Relaxed surfaces of Pd8CuAg5Hg2 (C2/m)

Miller indices refer to the conventional cell with roughly a = 9.9 Å, b = 5.6 Å, c = 11.2 Å, beta = 124.0°. A slab's termination, or an adsorbate's site, needn't be the most stable one. Unless it was free, the lattice is the bulk crystal's, which may come from another functional.

A (001) slab (5 Ag, 1 Cu, 2 Hg and 8 Pd atoms), relaxed in RPBE with the first 8 atoms held:
16
Lattice="5.7299 0 0 2.8649 5.0406 0 0 0 21.5089" pbc="T T F"
Hg 2.865 3.421 5.722
Pd 1.447 0.872 6.081
Pd 4.283 0.872 6.081
Pd 5.73 3.444 6.054
Pd 0 0 8.322
Cu 2.865 0 8.322
Ag 1.432 2.52 8.322
Ag 4.297 2.52 8.322
Pd 2.865 1.574 10.643
Pd 4.311 4.144 10.628
Pd 7.149 4.144 10.628
Hg 5.73 1.579 10.701
Ag 2.865 3.225 12.981
Pd 5.73 3.228 12.955
Ag 1.454 0.684 13.132
Ag 4.276 0.684 13.132
